Relaxed structures: amorphous SiO2/HfO2 with an oxide layer of 75% Bi and 25% B

Each slab has the added oxide between SiO2 below and HfO2 above. Learned potentials melted, quenched and relaxed it. DFT then relaxed only its middle, for up to 12 steps.

A slab (B2Bi6Hf24O108Si24), relaxed in r2SCAN:
164
Lattice="10.5 0 0 0 10.5 0 0 0 29" pbc="T T F"
O 4.816 9.271 5.026
O 5.303 1.534 5.152
O 2.946 6.941 5.249
O 7.318 10.379 5.237
O 1.127 8.597 5.34
O 5.71 4.229 5.453
Si 5.718 0.02 5.599
O 1.994 0.681 5.669
O 5.503 6.865 5.734
Si 4.252 7.87 5.742
O 0.053 6.23 5.816
Si 1.434 7.113 5.935
O 9.991 10.393 5.943
Si 5.011 2.874 6.034
O 3.381 3.003 6
O 7.854 5.862 5.952
O 0.699 2.908 6.109
Si 8.499 0.38 6.249
O 8.59 2.023 6.227
Si 6.28 5.552 6.24
Si 1.025 9.971 6.168
Si 2.096 2.129 6.425
Si 9.253 5.872 6.784
Si 9.8 2.844 6.956
O 5.594 0.103 7.223
O 3.852 8.416 7.208
O 9.397 4.352 7.323
O 5.571 2.79 7.579
O 1.685 7.072 7.554
O 1.512 9.627 7.698
O 8.112 10.235 7.692
O 6.005 5.307 7.841
O 2.183 1.842 8.03
O 9.069 6.907 8.047
Si 2.499 8.381 8.09
O 10.091 1.973 8.293
Si 6.66 10.375 8.404
Si 5.738 3.947 8.717
O 6.035 8.996 8.993
Si 0.991 1.951 9.121
O 4.305 4.046 9.502
Si 8.83 7.331 9.581
O 2.761 8.32 9.68
O 7.218 0.615 9.76
O 6.846 3.61 9.834
O 9.02 8.943 9.845
O 1.065 3.36 9.934
O 7.289 7.002 10.066
O 0.996 0.744 10.202
Si 6.293 8.239 10.37
O 9.766 6.426 10.518
Si 8.208 10.143 10.657
O 3.186 5.973 10.832
Si 3.994 4.577 11.009
Si 3.351 7.557 10.987
O 4.952 7.808 11.081
O 9.251 0.456 11.549
Si 1.261 3.587 11.525
Si 6.818 3.705 11.513
O 7.08 9.222 11.462
Si 0.351 0.731 11.706
O 2.868 3.668 11.802
O 5.431 4.676 11.762
O 8.165 4.653 11.809
Si 9.489 5.596 11.897
O 0.392 4.796 12.129
O 0.655 2.263 12.277
O 6.738 2.419 12.395
O 2.756 8.066 12.386
O 1.042 10.329 12.817
O 9.234 6.62 13.12
Bi 7.001 7.17 13.246
Si 3.448 8.447 13.822
O 3.792 10.092 13.763
O 4.765 7.535 14.077
Bi 1.914 1.154 14.309
Bi 5.593 0.54 14.437
O 7.014 8.87 14.511
O 10.147 1.351 15.071
O 4.059 2.048 15.115
O 2.473 8.236 15.072
O 7.457 6.323 15.212
Bi 9.566 6.324 15.597
B 10.309 0.193 15.806
B 3.894 3.137 15.957
O 1.15 10.324 15.954
Bi 5.947 7.83 16.092
Bi 8.454 2.352 16.195
O 2.604 3.668 16.159
O 5.284 9.969 16.251
O 9.299 9.957 16.317
O 9.333 4.314 16.377
O 4.951 3.718 16.588
Hf 1.871 8.595 16.944
O 1.394 6.68 17.081
Hf 2.092 4.868 17.686
O 9.676 1.598 17.815
O 9.465 6.625 17.8
O 7.31 3.398 17.948
O 3.882 6.046 17.941
O 7.189 8.696 17.895
O 3.898 1.022 18.023
O 7.086 0.717 18.13
O 6.966 5.895 18.217
O 3.413 8.757 18.153
Hf 5.36 4.605 18.337
Hf 8.817 9.998 18.31
Hf 5.266 10.139 18.317
O 0.375 9.015 18.372
Hf 8.783 4.765 18.459
O 0.42 4.069 18.642
O 3.242 3.847 18.939
Hf 10.429 7.383 19.49
Hf 3.677 2.061 19.639
Hf 7.17 2.117 19.628
Hf 10.488 2.253 19.597
Hf 3.757 7.261 19.574
Hf 7.101 7.423 19.586
O 5.381 8.557 19.701
O 5.501 3.246 19.783
O 8.796 8.601 19.84
O 1.817 6.531 19.919
O 1.774 1.324 20.019
O 8.801 3.376 19.988
O 5.388 0.768 20.12
O 8.936 0.787 20.069
O 5.318 6.037 20.117
O 8.854 6.059 20.119
O 0.098 2.043 21.748
O 3.597 2.048 21.742
O 7.093 2.044 21.744
O 0.094 7.294 21.753
O 3.599 7.298 21.75
O 7.095 7.294 21.753
O 0.098 4.767 21.944
O 3.592 4.771 21.945
O 7.093 4.77 21.944
O 0.094 10.018 21.939
O 3.593 10.022 21.948
O 7.096 10.017 21.943
Hf 1.844 0.634 22.229
Hf 5.346 0.632 22.23
Hf 8.844 0.633 22.23
Hf 1.845 5.882 22.237
Hf 5.344 5.884 22.238
Hf 8.847 5.884 22.235
Hf 0.095 3.297 23.331
Hf 3.594 3.295 23.33
Hf 7.093 3.297 23.328
Hf 3.594 8.548 23.334
Hf 7.096 8.546 23.335
Hf 0.095 8.55 23.332
O 1.852 2.002 23.703
O 5.346 2.002 23.702
O 8.838 2.005 23.7
O 1.851 7.254 23.706
O 5.345 7.251 23.712
O 8.847 7.254 23.708
O 1.843 4.442 23.763
O 5.341 4.442 23.758
O 8.846 4.444 23.755
O 1.84 9.695 23.757
O 5.346 9.691 23.756
O 8.846 9.695 23.756

A slab (B2Bi6Hf24O108Si24), relaxed in r2SCAN:
164
Lattice="10.5 0 0 0 10.5 0 0 0 29" pbc="T T F"
O 3.835 1.949 5.075
O 5.42 7.312 5.074
O 7.179 9.641 5.236
O 4.566 9.791 5.157
O 4.214 4.76 5.322
O 2.009 0.063 5.509
O 2.869 7.014 5.613
O 0.617 8.298 5.566
Si 5.799 8.831 5.64
O 9.753 10.49 5.567
Si 3.579 0.453 5.718
O 0.619 5.64 5.701
Si 4.319 6.324 5.818
O 7.817 1.751 5.925
Si 3.627 3.347 5.921
Si 8.202 0.136 6.048
O 2.006 3.444 6.099
Si 0.658 9.84 6.063
O 9.778 3.491 6.209
Si 1.352 7.005 6.162
Si 0.667 4.243 6.532
Si 8.435 2.931 6.909
O 5.976 8.555 7.233
O 3.978 0.544 7.296
O 4.425 3.103 7.317
O 7.401 4.099 7.432
O 4.625 6.351 7.42
O 8.092 10.269 7.642
O 0.725 9.852 7.672
O 1.272 7.04 7.795
O 0.771 4.534 8.13
Si 4.677 1.736 8.155
Si 5.634 7.336 8.246
O 8.822 2.155 8.276
O 6.238 1.427 8.479
Si 7.788 0.97 8.69
O 6.863 6.361 8.696
Si 7.136 4.788 8.903
Si 1.302 5.876 8.95
Si 1.093 9.662 9.208
O 2.458 8.812 9.32
O 2.813 6.12 9.548
O 4.837 7.874 9.536
O 3.907 1.646 9.59
O 1.372 0.676 9.774
O 5.856 4.32 9.805
O 8.424 4.456 9.845
Si 3.303 7.61 10.006
O 10.366 8.945 9.968
O 8.119 0.595 10.204
O 0.41 6.014 10.279
Si 2.664 1.203 10.572
Si 8.589 3.986 11.395
Si 5.782 4.754 11.41
Si 9.696 8.835 11.446
O 2.417 2.472 11.521
O 8.129 8.473 11.516
O 3.151 10.442 11.483
Bi 5.718 0.385 11.561
O 9.275 2.523 11.607
O 3.133 7.803 11.597
Si 8.77 0.976 11.688
O 6.041 6.283 11.766
Si 0.282 6.061 11.916
O 7.078 3.898 12.038
O 4.363 4.272 11.969
O 9.899 10.367 12.043
O 9.417 5.145 12.154
O 10.447 7.636 12.269
Si 3.504 9.141 12.444
Si 3.565 3.003 12.592
O 5.117 9.228 12.594
O 7.497 0.795 12.664
O 4.716 1.847 12.755
O 1.433 5.508 12.843
Bi 7.513 7.149 13.109
O 2.761 9.224 13.85
O 2.859 3.389 13.966
Bi 6.549 2.392 14.546
O 6.75 8.495 14.59
Hf 1.716 4.924 14.816
O 10.138 5.548 15.122
O 8.981 8.197 15.309
B 7.815 8.961 15.309
O 5.774 4.103 15.373
O 1.776 7.124 15.446
O 5.142 1.051 15.498
Bi 3.538 8.355 15.573
O 0.794 3.352 15.702
Bi 1.788 1.403 15.77
O 8.304 2.566 15.915
O 7.768 10.165 15.938
O 10.44 0.548 15.95
O 3.137 4.944 16.256
Hf 10.466 7.285 16.252
Hf 9.482 4.148 16.518
O 2.521 9.744 16.689
B 5.416 0.899 16.826
Hf 8.876 0.917 16.976
Hf 4.731 4.225 17.039
O 5.611 2.103 17.532
O 8.043 5.162 17.453
O 5.464 10.221 17.466
O 0.212 5.662 17.57
O 1.83 1.476 17.948
O -0.001 8.493 17.892
O 9.732 2.843 18.045
O 5.459 5.846 17.994
O 7.681 8.977 18.73
Hf 2.585 10.061 18.714
O 9.494 0.469 18.913
O 4.038 3.712 18.939
O 3.889 8.437 18.897
Hf 7.252 5.695 19.122
Hf 5.795 9.414 19.292
Hf 0.439 2.01 19.356
O 4.04 0.582 19.493
Hf 0.238 5.796 19.546
Hf 9.473 8.97 19.46
Hf 5.211 2.257 19.573
Bi 4.077 6.395 19.61
O 8.971 6.766 19.657
O 0.988 3.916 19.997
O 6.651 3.936 19.964
O 1.333 7.304 20.016
O 6.139 7.311 19.995
O 1.256 0.211 20.072
O 6.547 0.584 20.069
O 10.418 2.143 21.663
O 5.164 2.159 21.662
O 5.167 5.648 21.662
O 10.422 5.646 21.665
O 5.166 9.146 21.655
O 10.415 9.152 21.658
O 2.443 2.152 21.862
O 7.692 2.152 21.857
O 2.445 5.65 21.858
O 7.697 5.646 21.852
O 7.689 9.148 21.861
O 2.442 9.151 21.85
Hf 1.327 0.4 22.144
Hf 6.58 0.4 22.144
Hf 1.33 3.901 22.149
Hf 6.576 3.901 22.147
Hf 1.33 7.401 22.142
Hf 6.579 7.395 22.143
Hf 9.164 2.147 23.245
Hf 3.913 2.152 23.248
Hf 9.163 5.646 23.245
Hf 3.915 5.651 23.247
Hf 3.913 9.15 23.238
Hf 9.166 9.147 23.243
O 5.206 0.402 23.61
O 10.457 0.395 23.617
O 5.207 3.903 23.622
O 10.456 3.896 23.619
O 5.207 7.401 23.614
O 10.457 7.402 23.611
O 2.766 0.399 23.669
O 8.017 0.401 23.671
O 2.766 3.904 23.679
O 8.015 3.901 23.673
O 2.766 7.404 23.669
O 8.017 7.393 23.671

A slab (B2Bi6Hf24O108Si24), relaxed in r2SCAN:
164
Lattice="10.5 0 0 0 10.5 0 0 0 29" pbc="T T F"
O 3.696 0.195 5.068
O 1.957 2.213 5.106
O 0.95 10.071 5.155
O 6.264 9.827 5.269
O 7.103 7.134 5.442
Si 2.177 0.62 5.528
O 6.562 4.452 5.536
O 9.173 5.46 5.532
O 8.821 9.131 5.451
O 1.336 4.87 5.622
O 0.394 7.495 5.783
Si 5.102 0.3 5.925
O 3.919 3.954 5.881
Si 7.304 8.705 5.896
Si 10.387 9.056 5.939
O 5.554 1.892 6.044
Si 2.313 3.588 5.972
Si 7.601 5.665 5.979
Si 0.138 5.901 6.133
Si 5.445 3.518 6.339
O 8.428 2.061 6.86
O 2.238 0.575 7.137
O 4.855 10.169 7.409
O 2.057 3.175 7.52
O 6.982 8.707 7.51
O 10.259 9.547 7.482
O 7.612 5.646 7.601
O 0.058 5.784 7.747
O 5.776 3.847 7.929
Si 1.889 1.726 8.204
O 4.657 7.613 8.314
Si 5.565 8.991 8.275
Si 8.456 2.042 8.382
O 0.335 1.472 8.601
Si 6.919 4.729 8.733
O 2.091 7.122 8.846
Si 10.296 10.442 8.81
Si 0.773 6.195 9.142
O 8.761 0.594 9.16
O 7.944 3.378 9.19
O 2.926 1.395 9.365
Si 3.605 7.019 9.431
O 3.788 5.435 9.83
O 5.802 9.562 9.768
O 1.25 4.814 9.877
O 0.688 9.798 9.952
O 6.593 5.406 10.127
O 10.332 7.043 10.183
Si 2.628 4.685 10.737
O 3.746 7.844 10.828
Si 3.262 1.599 10.913
O 4.837 1.206 11.125
O 3.028 3.172 11.147
Si 5.774 10.356 11.165
Si 0.904 10.194 11.525
O 7.287 0.261 11.588
O 2.223 0.621 11.741
Si 6.467 5.596 11.732
Si 10.236 7.67 11.686
O 8.882 8.595 11.836
O 6.053 7.126 11.93
O 10.026 0.43 11.99
O 2.406 5.489 12.106
Si 4.649 7.914 12.19
O 0.954 8.686 12.159
O 5.097 9.465 12.34
Si 8.615 10.143 12.339
O 5.369 4.638 12.477
O 7.874 5.239 12.452
O 10.216 6.436 12.732
Bi 6.126 2.68 13.511
Si 9.067 5.591 13.502
O 3.995 7.329 13.54
O 4.089 2.305 13.69
Bi 3.549 5.241 13.799
O 8.321 10.358 13.891
O 9.59 4.197 14.138
O 1.858 2.832 14.182
B 2.891 1.94 14.302
O 8.592 6.582 14.709
O 2.825 0.835 15.09
O 0.005 1.139 15.197
O 6.618 1.319 15.343
O 5.779 3.835 15.312
Hf 0.296 3.213 15.396
Hf 8.556 0.571 15.732
O 1.402 4.98 15.69
Bi 0.001 7.327 16.022
O 1.722 8.853 16.138
O 3.281 6.3 16.24
O 9.444 9.226 16.166
Hf 1.386 0.356 16.465
Bi 7.487 5.69 16.474
Bi 5.207 2.221 16.577
O 9.05 2.529 16.64
B 2.307 5.409 16.606
Bi 3.692 8.402 16.689
O 1.623 2.403 17.029
O 9.431 5.319 17.276
O 7.48 7.651 17.48
O 7.637 0.124 17.576
O 3.098 0.057 17.701
O 2.223 4.994 17.906
O 10.317 0.414 18.035
O 10.285 7.546 18.216
Hf 9.159 9.21 18.216
O 6.393 2.413 18.398
O 6.263 5.485 18.373
Hf 9.264 2.323 18.624
O 3.019 7.949 18.689
Hf 2.202 2.859 18.864
O 5.307 9.169 19.073
O 0.34 3.52 19.204
Hf 9.886 5.538 19.29
Hf 6.61 7.49 19.288
Hf 6.62 0.278 19.388
O 4.001 3.927 19.355
O 8.308 3.959 19.43
Hf 3.095 5.965 19.475
Hf 6.253 4.045 19.633
Hf 3.396 10.037 19.564
O 7.83 9.102 19.705
O 1.905 1.179 19.842
O 4.76 0.991 20.007
O 8.277 1.278 20.021
O 8.292 6.521 20.022
O 1.223 6.214 20.055
O 4.906 6.57 20.096
O 3.051 5.127 21.645
O 6.553 5.126 21.642
O 10.048 5.125 21.644
O 3.043 10.376 21.645
O 6.548 10.376 21.645
O 10.047 10.376 21.646
O 3.052 2.403 21.845
O 6.554 2.405 21.842
O 10.051 2.404 21.844
O 3.051 7.655 21.84
O 6.55 7.654 21.837
O 10.051 7.653 21.84
Hf 1.3 1.292 22.131
Hf 4.803 1.294 22.13
Hf 8.301 1.291 22.131
Hf 1.301 6.543 22.127
Hf 4.8 6.542 22.125
Hf 8.3 6.542 22.125
Hf 3.052 3.878 23.232
Hf 6.554 3.881 23.23
Hf 10.051 3.878 23.232
Hf 3.05 9.129 23.23
Hf 6.549 9.126 23.229
Hf 10.049 9.128 23.23
O 1.302 5.173 23.6
O 4.803 5.174 23.599
O 8.301 5.177 23.603
O 8.298 7.983 23.649
O 1.298 10.423 23.604
O 4.798 10.425 23.602
O 8.299 10.425 23.606
O 1.3 2.732 23.659
O 4.804 2.734 23.656
O 8.302 2.735 23.656
O 1.3 7.983 23.652
O 4.801 7.982 23.653

A slab (B2Bi6Hf24O108Si24), relaxed in r2SCAN:
164
Lattice="10.5 0 0 0 10.5 0 0 0 29" pbc="T T F"
O 8.274 3.358 5.037
O 6.327 1.685 5.118
O 5.627 4.313 5.352
O 10.084 5.055 5.446
O 4.597 10.316 5.478
O 1.891 0.118 5.577
Si 6.782 3.162 5.609
O 0.167 2.249 5.751
Si 9.652 3.538 5.893
O 1.067 7.062 5.899
O 9.02 7.674 5.918
O 9.786 10.264 5.878
Si 5.993 0.391 6.046
O 7.184 9.766 5.98
O 3.271 8.268 6.118
O 3.303 5.57 6.193
Si 3.222 9.884 6.198
Si 0.534 0.724 6.281
Si 10.114 6.482 6.256
Si 8.67 9.215 6.409
Si 4.653 4.762 6.618
Si 2.508 6.942 6.61
O 6.888 3.154 7.237
O 4.352 3.371 7.454
O 9.363 3.619 7.476
O 5.704 0.952 7.57
O 5.41 5.811 7.584
O 9.987 6.098 7.848
O 3.261 10.345 7.75
O 0.81 0.624 7.91
Si 5.638 2.513 8.043
O 8.748 9.251 8.03
O 2.224 7.022 8.203
Si 9.175 4.836 8.515
O 6.569 7.898 8.528
Si 2.168 0.381 8.8
O 7.698 5.417 8.779
Si 6.348 6.304 8.784
Si 7.656 8.967 9.202
O 2.58 1.896 9.305
O 2.99 4.721 9.433
O 5.845 2.721 9.586
Si 2.454 6.279 9.609
O 6.779 10.243 9.745
O 9.696 4.426 9.973
O 2.021 9.774 9.987
Si 2.658 3.271 10.152
O 5.838 6.064 10.335
O 3.437 7.382 10.266
O 1.119 6.134 10.505
O 8.485 8.564 10.556
Si 3.101 8.864 10.844
O 4.401 9.813 10.79
O 1.331 3.525 11.029
Si 5.422 2.724 11.121
Si 0.317 4.827 11.064
Si 5.887 10.275 11.114
O 3.84 2.989 11.24
O 5.83 1.292 11.741
Si 6.247 5.586 11.845
O 6.187 3.917 11.865
Si 8.233 9.238 12.046
O 6.581 9.277 12.183
O 7.711 5.956 12.346
O 2.708 8.487 12.344
O 8.71 0.256 12.414
O 10.373 5.016 12.572
O 5.109 6.03 12.938
O 8.987 8.463 13.238
O 1.027 10.176 13.226
Bi 7.857 2.685 13.688
Bi 2.658 3.761 13.707
Si 2.104 9.095 13.712
Bi 9.137 6.155 13.931
Hf 9.821 10.261 14.142
Si 5.091 5.774 14.57
O 1.371 7.936 14.619
O 3.275 9.775 14.595
O 2.411 2.012 14.651
O 9.32 1.62 14.764
O 4.679 4.17 14.756
O 8.867 4.167 14.79
O 2.096 4.984 15.203
O 6.571 6.023 15.182
O 4.058 6.847 15.27
O 7.001 2.592 15.649
Bi 4.971 9.095 15.838
O 0.75 0.114 15.912
O 9.274 9.424 15.908
O 4.768 0.874 15.97
Hf 2.063 6.728 16.039
Hf 2.679 0.845 16.226
Hf 5.138 2.795 16.476
Hf 9.018 2.812 16.511
B 10.424 9.711 16.564
O 0.41 5.778 16.784
O 3.164 2.601 17.201
O 0.368 3.371 17.25
Hf 6.993 5.963 17.188
O 3.371 9.479 17.157
O 8.528 7.099 17.265
B 0.853 4.666 17.379
O 5.337 4.606 17.471
O 5.696 7.579 17.587
O 8.32 4.329 17.678
O 0.346 9.11 17.71
O 8.634 1.492 17.924
O 2.329 7.27 18.032
O 5.724 2.252 18.36
O 1.867 4.719 18.373
O 1.941 0.747 18.504
Hf 2.06 2.687 18.949
Hf 2.189 9.268 18.854
Bi 9.288 7.966 18.983
Bi 7.187 1.132 19.346
O 6.777 5.777 19.344
Hf 5.396 4.185 19.447
O 10.283 5.941 19.542
Hf 5.484 7.439 19.539
Hf 9.169 4.335 19.569
O 4.063 5.827 19.782
Hf 2.03 6.303 19.755
O 3.695 3.114 20.011
O 0.222 3.152 19.977
O 0.902 8.173 20.019
O 7.122 8.443 20.037
O 3.743 8.482 19.991
O 7.351 3.222 20.064
O 2.053 4.58 21.683
O 5.555 4.585 21.685
O 9.046 4.585 21.685
O 2.053 9.829 21.678
O 5.554 9.833 21.68
O 9.045 9.834 21.68
O 2.056 2.054 21.874
O 5.558 2.056 21.88
O 9.056 2.058 21.878
O 2.056 7.303 21.876
O 5.556 7.306 21.88
O 9.055 7.306 21.878
Hf 0.306 3.169 22.166
Hf 3.806 3.17 22.165
Hf 7.306 3.174 22.169
Hf 0.306 8.418 22.162
Hf 3.808 8.419 22.163
Hf 7.305 8.423 22.166
Hf 2.056 0.582 23.261
Hf 5.557 0.583 23.265
Hf 9.055 0.584 23.264
Hf 2.056 5.833 23.266
Hf 5.557 5.834 23.27
Hf 9.054 5.835 23.269
O 0.304 4.539 23.637
O 3.806 4.538 23.639
O 7.303 4.541 23.647
O 0.303 9.788 23.631
O 3.805 9.788 23.634
O 7.304 9.79 23.642
O 0.307 1.729 23.691
O 3.805 1.729 23.692
O 7.307 1.731 23.692
O 0.306 6.981 23.692
O 3.805 6.981 23.693
O 7.307 6.982 23.694

A slab (B2Bi6Hf24O108Si24), relaxed in r2SCAN:
164
Lattice="10.5 0 0 0 10.5 0 0 0 30" pbc="T T F"
O 10.432 10.447 5.331
O 2.629 0.649 5.432
O 0.204 5.222 5.429
O 2.8 4.302 5.548
O 7.85 9.579 5.454
O 0.784 2.546 5.609
O 8.093 5.905 5.62
O 5.471 4.987 5.66
O 6.049 7.687 5.813
O 9.876 7.841 5.782
O 5.212 10.276 5.828
Si 1.084 0.961 5.912
Si 1.238 4.073 6.01
Si 9.383 9.387 6.024
O 4.524 2.376 6.144
Si 6.55 6.152 6.127
Si 9.622 6.257 6.129
Si 4.257 4.004 6.244
Si 6.425 9.243 6.212
Si 4.026 0.804 6.3
O 1.032 0.646 7.5
O 1.184 4.244 7.622
O 9.28 9.691 7.629
O 6.723 6.075 7.721
O 9.85 6.064 7.748
O 3.598 0.367 7.834
O 4.113 4.438 7.801
O 6.734 9.429 7.814
Si 2.177 0.593 8.622
Si 0.467 5.274 8.642
Si 8.024 10.09 8.578
O 7.815 1.216 8.668
O 7.862 3.947 8.749
O 5.628 2.714 8.947
Si 7.158 5.39 9.081
Si 4.709 4.034 9.234
O 2.237 2.066 9.262
Si 7.215 2.561 9.298
O 1.541 6.27 9.388
O 10.351 4.348 9.814
O 5.728 5.126 9.808
O 1.74 10.071 9.795
O 8.089 9.484 10.063
O 7.981 6.22 10.195
O 3.604 3.883 10.396
Si 2.729 2.563 10.701
O 7.55 2.498 10.92
Si 1.769 6.747 10.953
O 0.876 8.064 11.201
Si 0.33 4.184 11.337
Si 1.085 9.662 11.253
O 3.648 1.458 11.403
O 3.301 7.021 11.433
O 4.528 9.393 11.393
O 1.408 2.974 11.554
O 5.972 7.173 11.609
Si 7.33 6.325 11.702
O 10.222 10.405 11.688
O 1.081 5.538 11.831
Bi 8.162 10.379 11.944
Si 4.581 7.877 12.063
Si 3.716 0.05 12.223
Si 7.938 3.448 12.214
O 9.529 3.797 12.208
O 7.066 4.792 12.234
O 2.181 10.034 12.393
O 8.438 6.946 12.689
O 7.678 2.507 13.494
O 4.454 0.338 13.601
O 4.637 8.075 13.65
O 7.572 9.082 13.742
Si 8.35 7.665 14.176
Bi 1.296 3.849 14.435
O 5.236 3.115 14.47
O 2.227 1.946 14.848
Si 6.714 2.458 14.829
O 9.804 7.781 14.848
Hf 5.665 9.345 15.017
O 6.286 0.941 15.153
O 7.4 6.825 15.211
Hf 4.096 1.555 15.363
O 2.449 5.126 15.618
O 10.325 3.162 15.679
Bi 4.553 4.918 15.883
O 7.343 3.211 16.088
O 4.112 10.204 16.066
Bi 0.273 1.115 16.168
O 4.941 7.714 16.269
Bi 2.712 8.518 16.514
O 7.029 9.27 16.501
Bi 9.956 6.418 16.617
O 3.98 3.011 16.851
Hf 6.732 7.229 17.148
O 1.695 10.227 17.46
O 9.083 1.104 17.675
O 0.881 7.57 17.671
O 8.677 7.669 17.724
O 5.795 5.469 17.772
O 0.977 2.107 17.893
Hf 7.959 2.805 17.977
O 6.49 1.152 18.102
O 8.784 4.683 18.15
Hf 7.728 9.998 18.348
O 3.295 8.965 18.541
Hf 2.71 2.956 18.575
O 2.546 4.984 18.586
B 2.536 10.265 18.703
O 3.416 0.941 18.758
O 6.312 8.412 18.795
B 2.757 6.007 19.43
O 9.563 9.837 19.394
Hf 0.221 8.171 19.492
Hf 0.056 1.285 19.601
O 6.806 3.244 19.583
Hf 5.574 4.805 19.728
O 4.072 6.37 19.745
Hf 5.318 1.307 19.799
O 9.287 2.748 19.827
O 4.301 3.15 19.859
Hf 4.713 8.361 19.896
O 1.626 10.108 19.915
Hf 8.976 4.864 20.139
O 1.796 6.744 20.068
O 9.679 6.681 20.098
O 7.104 0.029 20.224
O 1.547 2.697 20.218
O 7.205 5.945 20.256
O 4.577 10.125 20.641
O 0.229 4.803 21.7
O 5.691 8.058 21.66
O 0.257 1.085 21.777
O 5.539 4.962 21.788
O 0.391 8.327 21.806
O 5.67 1.371 21.925
O 2.936 4.875 21.927
O 2.858 8.337 21.868
O 2.876 1.219 22.014
Hf 2.035 3.083 22.155
O 8.131 4.575 22.217
Hf 1.829 6.537 22.174
Hf 1.747 10.033 22.238
Hf 6.862 10.032 22.161
Hf 7.072 6.402 22.345
O 8.107 8.427 22.388
O 8.181 0.943 22.813
Hf 6.983 2.88 23.303
Hf 4.346 8.31 23.282
Hf 9.71 4.761 23.401
Hf 4.465 5.011 23.436
Hf 9.768 8.102 23.439
Hf 4.397 1.124 23.535
Hf 9.943 1.424 23.534
O 3.622 3.088 23.605
O 0.706 3.087 23.681
O 0.515 6.513 23.743
O 5.694 6.84 23.719
O 5.641 9.847 23.731
O 3.202 6.628 23.772
O 3.091 9.97 23.844
O 8.575 6.453 23.862
O 0.114 9.998 23.887
O 8.793 3.033 24.243
O 6.154 4.366 24.223
O 5.923 1.814 24.543

A slab (B2Bi6Hf24O108Si24), relaxed in r2SCAN:
164
Lattice="10.5 0 0 0 10.5 0 0 0 29" pbc="T T F"
O 8.019 7.15 5.028
O 6.321 9.27 5.133
O 5.318 6.712 5.28
O 4.869 4.063 5.421
O 8.17 0.663 5.483
Si 6.573 7.713 5.606
O 5.598 1.404 5.655
O 0.346 6.641 5.675
O 3.066 2.214 5.833
Si 6.651 0.181 5.92
O 2.818 5.676 5.926
Si 4.449 5.534 6.02
O 0.367 1.914 6.071
Si 9.285 6.987 6.066
Si 4.62 2.615 6.153
Si 9.27 1.555 6.348
O 8.524 3.012 6.252
O 1.88 10.378 6.398
Si 1.857 1.486 6.63
Si 1.638 6.504 6.677
O 9.398 8.479 6.719
O 8.886 5.684 6.949
O 2.342 7.92 6.997
O 6.735 7.722 7.226
Si 8.494 4.187 7.365
O 6.513 10.289 7.518
O 4.791 5.529 7.616
Si 1.972 9.331 7.632
O 9.37 0.597 7.672
O 4.869 2.918 7.754
Si 9.541 9.507 7.975
O 7.057 4.287 8.065
O 1.124 5.967 8.143
O 2.27 1.735 8.218
Si 6.81 8.898 8.336
O 9.59 3.572 8.393
Si 5.484 4.293 8.41
O 0.569 9.319 8.468
O 3.149 9.835 8.624
O 8.317 9.027 8.956
Si 2.767 0.732 9.394
O 5.714 8.65 9.498
Si 1.326 5.997 9.762
Si 9.735 3.723 10.016
O 5.566 4.226 10.034
O 4.08 1.241 10.153
O 2.88 5.639 10.188
O 0.221 4.97 10.345
O 1.55 0.508 10.393
O 1.05 7.453 10.457
O 8.239 3.958 10.62
O 10.364 2.442 10.722
O 6.527 1.862 10.836
Si 4.849 8.628 10.869
Si 6.742 3.493 10.961
O 3.248 8.872 10.962
Si 0.318 1.01 11.308
Si 5.158 1.111 11.337
O 9.607 10.461 11.343
O 4.963 7.056 11.39
Si 3.695 5.991 11.583
Si 1.956 8.131 11.632
O 5.41 9.999 11.665
O 3.956 4.636 12.394
O 6.411 3.872 12.503
O 2.613 6.867 12.453
O 4.638 1.97 12.627
O 1.173 9.045 12.664
O 1.01 1.16 12.797
Bi 8.344 9.565 12.875
Si 4.928 3.532 13.114
O 8.927 7.68 13.51
Si 0.881 10.309 13.692
O 9.812 10.26 14.194
O 4.802 3.664 14.681
Bi 1.246 5.795 14.829
O 1.719 10.078 15.037
O 0.346 3.963 15.146
O 7.001 8.869 15.24
O 7.253 5.72 15.449
Hf 8.287 7.313 15.378
Bi 5.382 10.14 15.662
B 0.93 2.944 15.89
O 2.295 2.901 16.019
O 10.178 6.628 16.023
O 6.534 1.259 16.111
Bi 7.871 3.73 16.138
O 2.914 5.688 16.133
Bi 0.141 9.422 16.435
O 0.039 2.083 16.469
Hf 3.947 3.869 16.48
O 6.024 3.59 17.169
O 8.414 7.729 17.549
O 5.139 10.355 17.779
O 8.561 4.998 17.882
O 4.514 7.829 17.949
O 1.207 7.866 17.877
O 8.832 10.417 17.863
O 1.056 10.453 17.977
O 8.204 2.423 18.148
O 4.295 5.148 18.076
O 1.187 5.268 18.145
Bi 6.39 6.643 18.07
Hf 6.245 1.627 18.165
O 4.147 2.377 18.337
Hf 10.017 6.549 18.269
Hf 2.873 6.675 18.332
Hf 10.136 1.521 18.379
O 1.653 2.268 18.719
B 2.949 1.922 19.293
O 6.553 8.273 19.534
Hf 4.769 9.341 19.477
Hf 8.293 9.426 19.494
Hf 8.211 3.986 19.633
Hf 1.179 9.318 19.62
Hf 1.272 4.04 19.725
Hf 4.747 4.034 19.716
O 9.952 8.193 19.659
O 6.411 2.938 19.843
O 9.996 3.011 19.812
O 2.945 8.35 19.78
O 6.554 0.299 19.883
O 3.096 0.568 19.87
O 6.483 5.478 19.966
O 10.031 0.268 20.099
O 9.908 5.536 20.057
O 2.932 5.607 20.088
O 3.071 3 20.308
O 1.248 4.455 21.707
O 4.744 4.457 21.71
O 8.253 4.459 21.709
O 1.243 9.706 21.702
O 4.753 9.707 21.703
O 8.248 9.709 21.702
O 1.252 1.734 21.89
O 4.747 1.735 21.895
O 8.249 1.734 21.896
O 1.249 6.981 21.9
O 4.748 6.983 21.898
O 8.246 6.983 21.898
Hf 2.998 0.617 22.181
Hf 6.498 0.618 22.184
Hf 10 0.615 22.182
Hf 2.998 5.864 22.192
Hf 6.497 5.867 22.189
Hf 9.998 5.865 22.192
Hf 1.251 3.199 23.288
Hf 4.747 3.2 23.291
Hf 8.251 3.2 23.289
Hf 1.248 8.45 23.287
Hf 4.749 8.452 23.286
Hf 8.248 8.454 23.287
O 2.996 9.741 23.649
O 2.998 2.047 23.715
O 6.498 2.053 23.712
O 10.002 2.05 23.709
O 2.994 4.49 23.666
O 6.498 4.493 23.66
O 10.003 4.493 23.666
O 3 7.301 23.718
O 6.497 7.304 23.715
O 9.996 7.303 23.715
O 6.5 9.746 23.658
O 9.997 9.745 23.657
